Relaxed structures from a DFT study of an adlayer of NO on Al-terminated γ-TiAl(110)

They can include metastable forms and reference structures, such as a clean host or a free molecule. Learned potentials proposed many of the starting structures, and made any amorphous part.

A slab (Al48N12O12Ti36), relaxed in rev-vdW-DF2 with the first 48 atoms held:
108
Lattice="12.1905 0 0 -4.0635 11.2331 0 0 0 25" pbc="T T F"
Al 0 1.404 6
Al 4.064 1.404 6
Al 8.127 1.404 6
Al 0 4.212 6
Al 4.064 4.212 6
Al 8.127 4.212 6
Al 0 7.021 6
Al 4.064 7.021 6
Al 8.127 7.021 6
Al 0 9.829 6
Al 4.064 9.829 6
Al 8.127 9.829 6
Ti 2.032 0 7.404
Ti 6.095 0 7.404
Ti 10.159 0 7.404
Ti 2.032 2.808 7.404
Ti 6.095 2.808 7.404
Ti 10.159 2.808 7.404
Ti -2.032 5.617 7.404
Ti 2.032 5.617 7.404
Ti 6.095 5.617 7.404
Ti -2.032 8.425 7.404
Ti 2.032 8.425 7.404
Ti 6.095 8.425 7.404
Al 0 1.404 8.808
Al 4.064 1.404 8.808
Al 8.127 1.404 8.808
Al 0 4.212 8.808
Al 4.064 4.212 8.808
Al 8.127 4.212 8.808
Al 0 7.021 8.808
Al 4.064 7.021 8.808
Al 8.127 7.021 8.808
Al 0 9.829 8.808
Al 4.064 9.829 8.808
Al 8.127 9.829 8.808
Ti 2.032 0 10.212
Ti 6.095 0 10.212
Ti 10.159 0 10.212
Ti 2.032 2.808 10.212
Ti 6.095 2.808 10.212
Ti 10.159 2.808 10.212
Ti -2.032 5.617 10.212
Ti 2.032 5.617 10.212
Ti 6.095 5.617 10.212
Ti -2.032 8.425 10.212
Ti 2.032 8.425 10.212
Ti 6.095 8.425 10.212
Al 4.017 1.503 11.424
Al -0.083 9.7 11.456
Al 8.169 9.849 11.524
Al 0.019 4.166 11.574
Al 4.011 4.279 11.556
Al 0.007 7.005 11.572
Al 8.167 6.963 11.583
Al 0.122 1.426 11.682
Al 8.143 1.421 11.656
Al 8.207 4.194 11.652
Al 4.059 9.83 11.933
Al 3.901 7.081 12.124
Ti 10.254 0.058 12.767
Ti 6.091 5.499 12.867
Ti 2.48 0.109 13.038
Ti -1.833 5.635 13.044
Ti 5.818 2.585 13.099
Ti 10.26 2.829 13.119
Ti 1.414 11.13 13.087
Ti 1.873 5.526 13.165
Ti 6.474 8.431 13.272
Ti -2.301 8.661 13.343
N 3.966 1.444 13.398
N -0.244 9.825 13.391
N 11.515 1.312 13.508
N -0.438 4.238 13.507
N 5.279 7.008 13.605
Ti 1.331 8.37 13.637
N 5.277 9.906 13.658
N 2.717 7.1 13.918
N 6.064 4.108 14.256
N 6.445 1.068 14.373
N 2.51 4.02 14.383
N -1.879 6.969 14.456
O 7.975 8.236 14.524
Al 8.274 1.393 14.576
Al 8.018 4.154 14.566
N -2.407 10.388 14.838
Ti 2.756 2.26 14.853
Al 0.244 0.652 14.966
Al 0.607 3.91 15.079
Al 4.247 7.259 15.222
Al 4.462 4.333 15.307
Al -0.259 6.719 15.313
Al -0.58 9.877 15.302
O 0.4 8.349 15.469
O 0.918 2.193 15.637
Al 8.825 6.904 15.632
Al 5.414 10.209 15.602
Al 5.224 1.167 15.715
O 8.227 5.327 15.801
Al 8.499 9.41 15.844
O 7.263 10.673 15.833
O 8.759 0.497 15.952
O 4.341 2.662 16.012
O 0.261 5.284 16.068
O 4.267 5.791 16.117
O 4.846 8.653 16.061
O 0.163 11.131 16.211
O 9.079 8.146 16.845

A slab (Al48N12O12Ti36), relaxed in rev-vdW-DF2 with the first 48 atoms held:
108
Lattice="12.1905 0 0 -4.0635 11.2331 0 0 0 25" pbc="T T F"
Al 0 1.404 6
Al 4.064 1.404 6
Al 8.127 1.404 6
Al 0 4.212 6
Al 4.064 4.212 6
Al 8.127 4.212 6
Al 0 7.021 6
Al 4.064 7.021 6
Al 8.127 7.021 6
Al 0 9.829 6
Al 4.064 9.829 6
Al 8.127 9.829 6
Ti 2.032 0 7.404
Ti 6.095 0 7.404
Ti 10.159 0 7.404
Ti 2.032 2.808 7.404
Ti 6.095 2.808 7.404
Ti 10.159 2.808 7.404
Ti -2.032 5.617 7.404
Ti 2.032 5.617 7.404
Ti 6.095 5.617 7.404
Ti -2.032 8.425 7.404
Ti 2.032 8.425 7.404
Ti 6.095 8.425 7.404
Al 0 1.404 8.808
Al 4.064 1.404 8.808
Al 8.127 1.404 8.808
Al 0 4.212 8.808
Al 4.064 4.212 8.808
Al 8.127 4.212 8.808
Al 0 7.021 8.808
Al 4.064 7.021 8.808
Al 8.127 7.021 8.808
Al 0 9.829 8.808
Al 4.064 9.829 8.808
Al 8.127 9.829 8.808
Ti 2.032 0 10.212
Ti 6.095 0 10.212
Ti 10.159 0 10.212
Ti 2.032 2.808 10.212
Ti 6.095 2.808 10.212
Ti 10.159 2.808 10.212
Ti -2.032 5.617 10.212
Ti 2.032 5.617 10.212
Ti 6.095 5.617 10.212
Ti -2.032 8.425 10.212
Ti 2.032 8.425 10.212
Ti 6.095 8.425 10.212
Al 8.123 1.506 11.438
Al 4.128 7.026 11.443
Al 0.058 1.327 11.49
Al -0.044 4.342 11.452
Al 4.024 9.648 11.521
Al 4.078 4.137 11.574
Al -0.047 7.046 11.559
Al 8.1 7.011 11.563
Al -0.046 9.885 11.634
Al 4.136 1.408 11.659
Al 8.16 4.233 11.701
Al 8.065 9.843 11.865
Ti 6.255 2.633 12.945
Ti -1.954 5.525 12.938
Ti -1.999 8.528 12.984
Ti 2.241 11.01 12.98
Ti 9.332 0.024 13.147
Ti 2.07 0.313 13.148
Ti 10.802 2.608 13.235
Ti 1.484 3.183 13.176
Ti 5.81 5.605 13.222
Ti 2.738 5.833 13.221
N 7.653 1.252 13.36
N 0.414 1.543 13.43
N -0.403 4.342 13.453
N 4.075 9.798 13.538
Ti 1.281 8.265 13.565
N -3.302 10.01 13.732
N 9.54 6.97 14.018
O 6.578 7.34 14.069
Ti 4.747 7.948 14.053
N 5.944 3.92 14.344
N 2.667 4.036 14.345
N 10.178 1.115 14.518
N 4.263 6.066 14.618
N 1.516 6.668 14.641
N 1.544 9.912 14.608
Al 11.881 0.397 14.711
O 3.14 0.61 14.79
Al 0.347 5.235 15.019
Al 7.953 6.909 15.092
Al 4.319 4.226 15.215
Al 8.455 1.515 15.261
O 1.471 3.79 15.273
Al 7.569 3.89 15.314
Al 3.259 9.992 15.364
O -1.221 9.04 15.541
Al 0.001 10.36 15.502
Al -2.991 9.632 15.627
Al -1.752 7.283 15.705
O 3.818 8.377 15.804
Al 2.993 6.788 15.855
O 7.811 5.441 15.951
O 7.847 0.171 16.147
O -0.816 5.92 16.107
O 8.788 8.013 16.248
O -3.701 11.083 16.205
Al 3.712 1.485 16.298
O 4.165 3.091 16.518
O 4.247 0.019 16.991

A slab (Al48N12O12Ti36), relaxed in rev-vdW-DF2 with the first 48 atoms held:
108
Lattice="12.1905 0 0 -4.0635 11.2331 0 0 0 25" pbc="T T F"
Al 0 1.404 6
Al 4.064 1.404 6
Al 8.127 1.404 6
Al 0 4.212 6
Al 4.064 4.212 6
Al 8.127 4.212 6
Al 0 7.021 6
Al 4.064 7.021 6
Al 8.127 7.021 6
Al 0 9.829 6
Al 4.064 9.829 6
Al 8.127 9.829 6
Ti 2.032 0 7.404
Ti 6.095 0 7.404
Ti 10.159 0 7.404
Ti 2.032 2.808 7.404
Ti 6.095 2.808 7.404
Ti 10.159 2.808 7.404
Ti -2.032 5.617 7.404
Ti 2.032 5.617 7.404
Ti 6.095 5.617 7.404
Ti -2.032 8.425 7.404
Ti 2.032 8.425 7.404
Ti 6.095 8.425 7.404
Al 0 1.404 8.808
Al 4.064 1.404 8.808
Al 8.127 1.404 8.808
Al 0 4.212 8.808
Al 4.064 4.212 8.808
Al 8.127 4.212 8.808
Al 0 7.021 8.808
Al 4.064 7.021 8.808
Al 8.127 7.021 8.808
Al 0 9.829 8.808
Al 4.064 9.829 8.808
Al 8.127 9.829 8.808
Ti 2.032 0 10.212
Ti 6.095 0 10.212
Ti 10.159 0 10.212
Ti 2.032 2.808 10.212
Ti 6.095 2.808 10.212
Ti 10.159 2.808 10.212
Ti -2.032 5.617 10.212
Ti 2.032 5.617 10.212
Ti 6.095 5.617 10.212
Ti -2.032 8.425 10.212
Ti 2.032 8.425 10.212
Ti 6.095 8.425 10.212
Al 8.149 1.361 11.359
Al 8.119 4.194 11.42
Al 4.013 9.738 11.377
Al 4.012 6.948 11.539
Al 8.089 7.058 11.514
Al 0.122 7.003 11.601
Al -0.012 1.393 11.722
Al -0.024 4.261 11.752
Al 3.998 4.259 11.822
Al 0.154 9.911 11.804
Al 4.065 1.461 11.861
Al 8.03 9.778 11.889
Ti -1.958 8.252 12.829
Ti 1.954 0.017 13
Ti 6.561 2.729 12.973
Ti 2.517 11.15 13.03
Ti 9.816 2.588 13.084
Ti 5.592 8.428 13.074
Ti 1.93 2.963 13.235
Ti 5.512 11.153 13.177
Ti 9.501 5.501 13.263
Ti 6.519 5.617 13.271
N 8.03 1.409 13.418
N 0.489 7.516 13.398
N 4.045 9.742 13.367
Ti 2.255 8.521 13.541
N -3.045 9.594 13.526
N 3.129 1.427 13.617
N 3.185 4.358 13.635
N 0.94 10.209 13.554
Ti 1.818 5.874 13.718
N 6.22 4.024 14.326
N 10.064 4.03 14.33
N -2.223 6.968 14.312
O 3.187 7.017 14.443
N 6.203 7.164 14.421
N 10.377 1.065 14.569
Al -0.294 4.214 14.612
Al 0.015 1.15 14.755
O 0.668 2.79 14.971
Al 8.069 7.216 14.974
Al -0.514 7.253 14.969
Al 8.036 4.175 15.116
Al 4.448 4.036 15.164
O 0.363 5.715 15.299
O 1.239 0.098 15.423
Al 3.797 1.625 15.383
Al -2.672 9.569 15.44
Al 0.525 10.035 15.379
Al 8.715 1.358 15.493
Al 4.642 6.933 15.632
O -0.897 8.931 15.591
O 1.99 9.078 15.644
O 8.418 8.437 16.127
O 7.96 0.004 16.179
O 4.317 0.251 16.225
O 8.292 2.872 16.18
O 4.539 5.351 16.249
Al 3.556 9.597 16.217
O 4.606 8.348 16.594

A slab (Al48N12O12Ti36), relaxed in rev-vdW-DF2 with the first 48 atoms held:
108
Lattice="12.1905 0 0 -4.0635 11.2331 0 0 0 25" pbc="T T F"
Al 0 1.404 6
Al 4.064 1.404 6
Al 8.127 1.404 6
Al 0 4.212 6
Al 4.064 4.212 6
Al 8.127 4.212 6
Al 0 7.021 6
Al 4.064 7.021 6
Al 8.127 7.021 6
Al 0 9.829 6
Al 4.064 9.829 6
Al 8.127 9.829 6
Ti 2.032 0 7.404
Ti 6.095 0 7.404
Ti 10.159 0 7.404
Ti 2.032 2.808 7.404
Ti 6.095 2.808 7.404
Ti 10.159 2.808 7.404
Ti -2.032 5.617 7.404
Ti 2.032 5.617 7.404
Ti 6.095 5.617 7.404
Ti -2.032 8.425 7.404
Ti 2.032 8.425 7.404
Ti 6.095 8.425 7.404
Al 0 1.404 8.808
Al 4.064 1.404 8.808
Al 8.127 1.404 8.808
Al 0 4.212 8.808
Al 4.064 4.212 8.808
Al 8.127 4.212 8.808
Al 0 7.021 8.808
Al 4.064 7.021 8.808
Al 8.127 7.021 8.808
Al 0 9.829 8.808
Al 4.064 9.829 8.808
Al 8.127 9.829 8.808
Ti 2.032 0 10.212
Ti 6.095 0 10.212
Ti 10.159 0 10.212
Ti 2.032 2.808 10.212
Ti 6.095 2.808 10.212
Ti 10.159 2.808 10.212
Ti -2.032 5.617 10.212
Ti 2.032 5.617 10.212
Ti 6.095 5.617 10.212
Ti -2.032 8.425 10.212
Ti 2.032 8.425 10.212
Ti 6.095 8.425 10.212
Al -0.027 9.832 11.396
Al 8.044 1.419 11.541
Al 4.103 1.454 11.463
Al 4.101 4.283 11.499
Al -0.047 6.893 11.462
Al 0.109 4.13 11.638
Al 0.149 1.395 11.702
Al 8.178 6.992 11.685
Al 3.971 7.07 11.719
Al 8.168 9.859 11.659
Al 8.117 4.182 11.782
Al 3.946 9.862 11.765
Ti 6.106 8.432 12.768
Ti 10.17 0.074 12.853
Ti 5.979 5.514 12.899
Ti 10.329 2.828 13.004
Ti -1.928 5.579 12.988
Ti -1.705 8.489 13.023
Ti 1.553 11.211 13.111
Ti 2.618 2.948 13.206
Ti 1.341 8.288 13.167
Ti -1.567 11.224 13.164
N 4.509 4.2 13.421
N 0.035 9.825 13.448
N 7.157 9.872 13.44
N 3.939 1.416 13.488
N -0.494 4.083 13.545
N -0.448 7.023 13.519
N 5.084 7.115 13.707
Ti 5.902 2.839 13.879
Ti 1.031 5.659 13.937
N 9.703 1.397 14.196
N 2.236 7.085 14.307
N -2.445 9.789 14.423
Al 8.071 4.791 14.592
N 6.321 0.87 14.676
N 2.071 3.978 14.774
O 9.587 5.734 14.971
Al 8.019 9.518 15.026
O 7.639 3.116 15.083
Al 3.795 7.451 15.115
Al 8.043 1.346 15.172
Al 3.87 4.407 15.237
Al 0.259 3.682 15.349
Al 6.228 6.615 15.334
Al 4.587 1.187 15.426
Al -1.13 6.618 15.498
Al -0.916 9.69 15.516
O 4.747 2.921 15.721
Al 10.65 1.104 15.839
O 0.096 5.414 15.787
O 6.847 8.271 15.768
O 4.53 5.96 15.95
O 4.183 8.879 16.01
O 7.214 10.69 16.131
O -0.512 2.417 16.198
Al 5.568 9.852 16.195
O -0.35 11.167 16.178
O -0.981 8.14 16.253
O 9.003 0.402 16.427

A slab (Al48N13O13Ti36), relaxed in rev-vdW-DF2 with the first 48 atoms held:
110
Lattice="12.1905 0 0 -4.0635 11.2331 0 0 0 25" pbc="T T F"
Al 0 1.404 6
Al 4.064 1.404 6
Al 8.127 1.404 6
Al 0 4.212 6
Al 4.064 4.212 6
Al 8.127 4.212 6
Al 0 7.021 6
Al 4.064 7.021 6
Al 8.127 7.021 6
Al 0 9.829 6
Al 4.064 9.829 6
Al 8.127 9.829 6
Ti 2.032 0 7.404
Ti 6.095 0 7.404
Ti 10.159 0 7.404
Ti 2.032 2.808 7.404
Ti 6.095 2.808 7.404
Ti 10.159 2.808 7.404
Ti -2.032 5.617 7.404
Ti 2.032 5.617 7.404
Ti 6.095 5.617 7.404
Ti -2.032 8.425 7.404
Ti 2.032 8.425 7.404
Ti 6.095 8.425 7.404
Al 0 1.404 8.808
Al 4.064 1.404 8.808
Al 8.127 1.404 8.808
Al 0 4.212 8.808
Al 4.064 4.212 8.808
Al 8.127 4.212 8.808
Al 0 7.021 8.808
Al 4.064 7.021 8.808
Al 8.127 7.021 8.808
Al 0 9.829 8.808
Al 4.064 9.829 8.808
Al 8.127 9.829 8.808
Ti 2.032 0 10.212
Ti 6.095 0 10.212
Ti 10.159 0 10.212
Ti 2.032 2.808 10.212
Ti 6.095 2.808 10.212
Ti 10.159 2.808 10.212
Ti -2.032 5.617 10.212
Ti 2.032 5.617 10.212
Ti 6.095 5.617 10.212
Ti -2.032 8.425 10.212
Ti 2.032 8.425 10.212
Ti 6.095 8.425 10.212
Al 4.121 1.349 11.429
Al 4.057 6.949 11.384
Al 4.067 9.826 11.364
Al 4.005 4.157 11.524
Al 8.152 1.491 11.561
Al 0.011 4.159 11.718
Al 0.115 7.077 11.721
Al 8.163 7.066 11.735
Al 0.076 9.845 11.687
Al -0.114 1.363 11.76
Al 7.993 4.26 11.847
Al 8.158 9.896 11.874
Ti -1.927 5.653 12.833
Ti 5.801 11.133 12.91
Ti 5.894 2.735 12.982
Ti 2.3 5.652 13.014
Ti -1.969 8.574 12.952
Ti 5.684 5.572 13.108
Ti 5.543 8.342 13.065
Ti 2.531 8.412 13.089
Ti 2.323 0.381 13.154
N 3.956 1.808 13.234
Ti 2.574 11.112 13.166
Ti 10.133 2.719 13.428
N 3.861 6.899 13.405
N 4.229 9.841 13.414
N -0.873 4.197 13.565
N 9.178 7.039 13.632
N -2.95 10.085 13.589
N 11.156 1.149 13.68
N 7.023 4.265 13.673
Ti 2.843 3.181 14.156
O 1.554 1.803 14.277
N 6.301 1.32 14.397
N 6.211 7.135 14.414
N 1.894 9.607 14.519
N 1.83 4.73 14.565
Al 0.084 9.604 14.554
Al 4.532 1.27 14.973
O 8.96 2.665 14.995
Al 7.866 7.059 15.018
Al 0.1 1.246 15.208
Al 0.073 4.632 15.169
O -1.25 8.636 15.215
O -0.575 11.128 15.169
Al 7.995 4.149 15.28
Al 4.568 6.867 15.34
Al -2.831 9.733 15.482
Al 3.527 9.756 15.493
Al 7.638 1.603 15.664
Al -1.999 6.997 15.698
O 8.663 5.656 15.812
Al 5.186 3.635 15.95
O -0.663 5.987 15.921
O 4.755 5.275 15.984
N -0.302 2.934 16.078
O 3.991 8.249 16.137
O 8.742 8.156 16.101
O 8.016 0.032 16.217
O -3.569 11.115 16.167
O 6.881 3.188 16.375
O -0.977 2.955 17.143

A slab (Al48N13O13Ti36), relaxed in rev-vdW-DF2 with the first 48 atoms held:
110
Lattice="12.1905 0 0 -4.0635 11.2331 0 0 0 25" pbc="T T F"
Al 0 1.404 6
Al 4.064 1.404 6
Al 8.127 1.404 6
Al 0 4.212 6
Al 4.064 4.212 6
Al 8.127 4.212 6
Al 0 7.021 6
Al 4.064 7.021 6
Al 8.127 7.021 6
Al 0 9.829 6
Al 4.064 9.829 6
Al 8.127 9.829 6
Ti 2.032 0 7.404
Ti 6.095 0 7.404
Ti 10.159 0 7.404
Ti 2.032 2.808 7.404
Ti 6.095 2.808 7.404
Ti 10.159 2.808 7.404
Ti -2.032 5.617 7.404
Ti 2.032 5.617 7.404
Ti 6.095 5.617 7.404
Ti -2.032 8.425 7.404
Ti 2.032 8.425 7.404
Ti 6.095 8.425 7.404
Al 0 1.404 8.808
Al 4.064 1.404 8.808
Al 8.127 1.404 8.808
Al 0 4.212 8.808
Al 4.064 4.212 8.808
Al 8.127 4.212 8.808
Al 0 7.021 8.808
Al 4.064 7.021 8.808
Al 8.127 7.021 8.808
Al 0 9.829 8.808
Al 4.064 9.829 8.808
Al 8.127 9.829 8.808
Ti 2.032 0 10.212
Ti 6.095 0 10.212
Ti 10.159 0 10.212
Ti 2.032 2.808 10.212
Ti 6.095 2.808 10.212
Ti 10.159 2.808 10.212
Ti -2.032 5.617 10.212
Ti 2.032 5.617 10.212
Ti 6.095 5.617 10.212
Ti -2.032 8.425 10.212
Ti 2.032 8.425 10.212
Ti 6.095 8.425 10.212
Al 0.011 1.368 11.599
Al 4.068 1.373 11.579
Al 8.139 1.401 11.607
Al 0.003 4.211 11.606
Al 4.063 4.205 11.589
Al 8.114 4.175 11.625
Al -0.019 6.992 11.605
Al 4.076 7.027 11.618
Al 8.127 6.987 11.613
Al -0.004 9.787 11.602
Al 4.065 9.797 11.604
Al 8.125 9.833 11.614
Ti 10.201 2.749 13.042
Ti 2.057 2.776 13.044
Ti 6.04 2.77 12.982
Ti 10.113 5.528 13.021
Ti 2.006 8.362 13.037
Ti -1.982 11.19 13.022
Ti 2.087 5.622 13.067
Ti 6.129 5.574 13.12
Ti -2.042 8.377 13.124
Ti 6.142 8.41 13.065
Ti 2.041 11.19 13.065
Ti 6.062 11.207 13.09
Al 0.079 1.369 14.329
Al -0.076 6.957 14.342
Al 4.014 9.787 14.338
Al 4.051 4.16 14.415
Al 8.128 6.994 14.434
Al -0.023 9.799 14.435
N 1.937 1.307 14.498
N 5.997 1.331 14.464
Al 4.123 1.365 14.451
N 2.166 4.122 14.472
N 6.173 4.078 14.511
N 9.92 4.056 14.495
N 1.774 6.907 14.543
N 6.243 6.95 14.535
N 2.156 9.701 14.526
N -1.89 9.786 14.524
N 10.436 1.23 14.582
Al 8.047 4.171 14.606
N -1.932 6.858 14.557
N 5.864 9.679 14.55
Al 8.205 1.252 14.723
Al 0.04 4.074 14.679
Al 4.132 6.805 14.831
Al 8.157 9.635 14.821
O 2.822 1.382 15.648
O -1.445 4.218 15.636
O 9.655 1.427 15.745
O 6.74 1.494 15.681
O 5.274 3.961 15.682
O 1.459 4.208 15.726
O 9.333 6.749 15.721
O 2.59 7.089 15.677
O 1.251 9.771 15.668
O 6.637 9.821 15.722
O 5.564 7.136 15.802
O -2.603 10.043 15.76
N 8.004 4.67 16.595
O 8.493 4.15 17.512

A slab (Al48N13O13Ti36), relaxed in rev-vdW-DF2 with the first 48 atoms held:
110
Lattice="12.1905 0 0 -4.0635 11.2331 0 0 0 25" pbc="T T F"
Al 0 1.404 6
Al 4.064 1.404 6
Al 8.127 1.404 6
Al 0 4.212 6
Al 4.064 4.212 6
Al 8.127 4.212 6
Al 0 7.021 6
Al 4.064 7.021 6
Al 8.127 7.021 6
Al 0 9.829 6
Al 4.064 9.829 6
Al 8.127 9.829 6
Ti 2.032 0 7.404
Ti 6.095 0 7.404
Ti 10.159 0 7.404
Ti 2.032 2.808 7.404
Ti 6.095 2.808 7.404
Ti 10.159 2.808 7.404
Ti -2.032 5.617 7.404
Ti 2.032 5.617 7.404
Ti 6.095 5.617 7.404
Ti -2.032 8.425 7.404
Ti 2.032 8.425 7.404
Ti 6.095 8.425 7.404
Al 0 1.404 8.808
Al 4.064 1.404 8.808
Al 8.127 1.404 8.808
Al 0 4.212 8.808
Al 4.064 4.212 8.808
Al 8.127 4.212 8.808
Al 0 7.021 8.808
Al 4.064 7.021 8.808
Al 8.127 7.021 8.808
Al 0 9.829 8.808
Al 4.064 9.829 8.808
Al 8.127 9.829 8.808
Ti 2.032 0 10.212
Ti 6.095 0 10.212
Ti 10.159 0 10.212
Ti 2.032 2.808 10.212
Ti 6.095 2.808 10.212
Ti 10.159 2.808 10.212
Ti -2.032 5.617 10.212
Ti 2.032 5.617 10.212
Ti 6.095 5.617 10.212
Ti -2.032 8.425 10.212
Ti 2.032 8.425 10.212
Ti 6.095 8.425 10.212
Al 0.058 4.195 11.356
Al -0.029 7.043 11.448
Al 0.021 1.371 11.481
Al 8.191 1.378 11.606
Al 8.067 9.802 11.625
Al -0.044 9.863 11.623
Al 3.925 1.445 11.732
Al 4.072 4.208 11.713
Al 8.19 4.221 11.735
Al 8.159 7.004 11.684
Al 3.908 6.975 11.839
Al 4.153 9.772 11.97
Ti -1.706 5.48 12.826
Ti 1.827 8.287 12.895
Ti 1.85 0.102 12.98
Ti 6.136 2.853 12.98
Ti -1.978 8.309 12.968
Ti 1.922 11.042 13.022
Ti 6.047 5.695 13.12
Ti 10.725 2.808 13.237
Ti 1.765 3.035 13.167
Ti 10.298 0.116 13.261
N -0.077 4.175 13.257
N 2.613 6.671 13.396
Ti 6.337 8.529 13.471
N 2.948 1.514 13.601
O 9.344 4.109 13.604
N 4.916 4.224 13.551
N -0.667 6.958 13.599
N 0.66 9.72 13.628
N 5.101 9.962 13.942
Ti 1.087 5.655 13.966
N 5.825 1.346 14.08
N -2.147 9.825 14.157
N 6.046 6.947 14.526
N 10.671 1.506 14.55
N 2.231 4.087 14.702
Al 8.189 4.642 14.84
Al 8.37 9.816 15.004
Al 4.1 1.242 15.051
Al 4.067 4.119 15.23
Al -0.538 9.654 15.232
O 9.123 6.116 15.526
Al -1.202 6.691 15.539
Al 4.097 10.12 15.562
O 7.527 3.324 15.678
Al 7.641 7.289 15.732
Al 6.604 1.873 15.758
O 0.183 5.592 15.789
Al -0.276 1.473 15.936
O 4.76 2.614 15.994
O -0.179 11.117 16.032
O 7.444 0.362 16.06
O -0.965 8.25 16.155
O -3.941 11.07 16.18
Al 1.324 4.309 16.353
N 3.905 5.532 16.416
Al 4.969 7.104 16.392
O 4.159 8.634 16.361
O 0.44 2.842 16.656
O 2.725 5.255 17.148
O 6.592 7.045 17.072

A slab (Al48N13O13Ti36), relaxed in rev-vdW-DF2 with the first 48 atoms held:
110
Lattice="12.1905 0 0 -4.0635 11.2331 0 0 0 25" pbc="T T F"
Al 0 1.404 6
Al 4.064 1.404 6
Al 8.127 1.404 6
Al 0 4.212 6
Al 4.064 4.212 6
Al 8.127 4.212 6
Al 0 7.021 6
Al 4.064 7.021 6
Al 8.127 7.021 6
Al 0 9.829 6
Al 4.064 9.829 6
Al 8.127 9.829 6
Ti 2.032 0 7.404
Ti 6.095 0 7.404
Ti 10.159 0 7.404
Ti 2.032 2.808 7.404
Ti 6.095 2.808 7.404
Ti 10.159 2.808 7.404
Ti -2.032 5.617 7.404
Ti 2.032 5.617 7.404
Ti 6.095 5.617 7.404
Ti -2.032 8.425 7.404
Ti 2.032 8.425 7.404
Ti 6.095 8.425 7.404
Al 0 1.404 8.808
Al 4.064 1.404 8.808
Al 8.127 1.404 8.808
Al 0 4.212 8.808
Al 4.064 4.212 8.808
Al 8.127 4.212 8.808
Al 0 7.021 8.808
Al 4.064 7.021 8.808
Al 8.127 7.021 8.808
Al 0 9.829 8.808
Al 4.064 9.829 8.808
Al 8.127 9.829 8.808
Ti 2.032 0 10.212
Ti 6.095 0 10.212
Ti 10.159 0 10.212
Ti 2.032 2.808 10.212
Ti 6.095 2.808 10.212
Ti 10.159 2.808 10.212
Ti -2.032 5.617 10.212
Ti 2.032 5.617 10.212
Ti 6.095 5.617 10.212
Ti -2.032 8.425 10.212
Ti 2.032 8.425 10.212
Ti 6.095 8.425 10.212
Al 0.004 6.966 11.374
Al 0.03 4.177 11.477
Al 8.177 9.814 11.491
Al 0.023 9.892 11.489
Al 0.043 1.368 11.566
Al 3.969 1.425 11.626
Al 4.09 4.219 11.622
Al 8.185 1.421 11.651
Al 8.059 4.206 11.666
Al 4.015 7.067 11.727
Al 4.021 9.828 11.681
Al 8.195 7.026 11.751
Ti 10.264 0.141 12.884
Ti 2.06 0.017 13.029
Ti 6.024 2.687 12.981
Ti 1.894 2.89 12.994
Ti 10.297 2.94 12.992
Ti -1.691 5.637 13.047
Ti 6.073 5.603 13.046
Ti 6.207 8.449 12.963
Ti -1.488 8.51 13.171
Ti 1.94 10.858 13.192
N -0.193 6.953 13.326
Ti 1.459 8.084 13.259
N 3.23 1.507 13.536
N 9.027 1.491 13.502
N -0.099 3.956 13.473
N 7.161 4.091 13.481
N 0.295 9.72 13.496
N 7.338 7.065 13.557
O 3.612 9.973 13.663
O 2.555 4.326 14.109
Ti 1.036 5.463 14.153
N 6.542 9.954 14.153
N 6.155 1.167 14.287
N 9.752 4.469 14.366
N -2.368 9.841 14.405
Al 4.225 4.197 14.638
O 4.936 5.777 14.824
Al 3.938 7.223 14.799
N 2.099 7.138 14.871
Al 7.889 1.49 15.059
Al 4.866 9.939 15.081
Al 4.39 1.411 15.152
Al 8.06 4.332 15.192
Al -0.953 3.997 15.394
Al 8.143 9.757 15.368
Al -0.721 9.882 15.433
Al 7.658 6.775 15.459
O 4.519 3 15.779
O 4.643 8.419 15.799
N 0.275 5.293 15.894
O 8.915 0.256 15.98
O 3.91 0.089 16.097
O 7.9 2.867 16.057
O 10.979 2.541 16.211
Al 0.803 7.186 16.231
O 8.111 8.229 16.158
O -0.331 8.419 16.218
Al 10.574 0.916 16.336
O 7.756 11.041 16.456
O 0.749 5.711 17.201
